Relaxed structures: CoB

In CoB, every Co atom was replaced by Pd or Pt. Each began in the structure of CoB, and the atoms and the lattice relaxed within its symmetry.

CoB (I41/amd), relaxed in r2SCAN:
{"group": "I4_1/amd", "origin": 2, "cell": {"a": 2.929, "c": 14.246}, "sites": [["B", "8e", 0, 0.25, 0.2132], ["Co", "8e", 0, 0.25, 0.07]]}

CoB (I41/amd), relaxed in HISS:
{"group": "I4_1/amd", "origin": 2, "cell": {"a": 2.909, "c": 13.96}, "sites": [["B", "8e", 0, 0.25, 0.2129], ["Co", "8e", 0, 0.25, 0.0705]]}

CoB (I41/amd), relaxed in HSE06:
{"group": "I4_1/amd", "origin": 2, "cell": {"a": 2.926, "c": 14.059}, "sites": [["B", "8e", 0, 0.25, 0.2132], ["Co", "8e", 0, 0.25, 0.0705]]}

PdB (I41/amd), unstable to distortion according to a learned potential, relaxed in r2SCAN:
{"group": "I4_1/amd", "origin": 2, "cell": {"a": 3.36, "c": 14.973}, "sites": [["B", "8e", 0, 0.25, 0.0196], ["Pd", "8e", 0, 0.25, 0.1729]]}

PdB (I41/amd), unstable to distortion according to a learned potential, relaxed in PBEsol:
{"group": "I4_1/amd", "origin": 2, "cell": {"a": 3.233, "c": 15.546}, "sites": [["B", "8e", 0, 0.25, 0.028], ["Pd", "8e", 0, 0.25, 0.175]]}

PtB (I41/amd), unstable to distortion according to a learned potential, relaxed in r2SCAN:
{"group": "I4_1/amd", "origin": 2, "cell": {"a": 3.435, "c": 14.785}, "sites": [["B", "8e", 0, 0.25, 0.227], ["Pt", "8e", 0, 0.25, 0.0792]]}

PtB (I41/amd), unstable to distortion according to a learned potential, relaxed in PBEsol:
{"group": "I4_1/amd", "origin": 2, "cell": {"a": 3.378, "c": 14.971}, "sites": [["B", "8e", 0, 0.25, 0.2238], ["Pt", "8e", 0, 0.25, 0.0782]]}

PtB (I41/amd), unstable to distortion according to a learned potential, relaxed in HISS:
{"group": "I4_1/amd", "origin": 2, "cell": {"a": 3.383, "c": 14.85}, "sites": [["B", "8e", 0, 0.25, 0.2267], ["Pt", "8e", 0, 0.25, 0.0788]]}

PtB (I41/amd), unstable to distortion according to a learned potential, relaxed in HSE06:
{"group": "I4_1/amd", "origin": 2, "cell": {"a": 3.421, "c": 14.742}, "sites": [["B", "8e", 0, 0.25, 0.2281], ["Pt", "8e", 0, 0.25, 0.0791]]}

PdB (I41/amd), held on the lattice of CoB, relaxed in r2SCAN:
{"group": "I4_1/amd", "origin": 2, "cell": {"a": 2.929, "c": 14.246}, "sites": [["B", "8e", 0, 0.25, 0.0305], ["Pd", "8e", 0, 0.25, 0.1748]]}

PdB (I41/amd), held on the lattice of CoB, relaxed in PBEsol:
{"group": "I4_1/amd", "origin": 2, "cell": {"a": 2.916, "c": 14.296}, "sites": [["B", "8e", 0, 0.25, 0.0311], ["Pd", "8e", 0, 0.25, 0.1749]]}
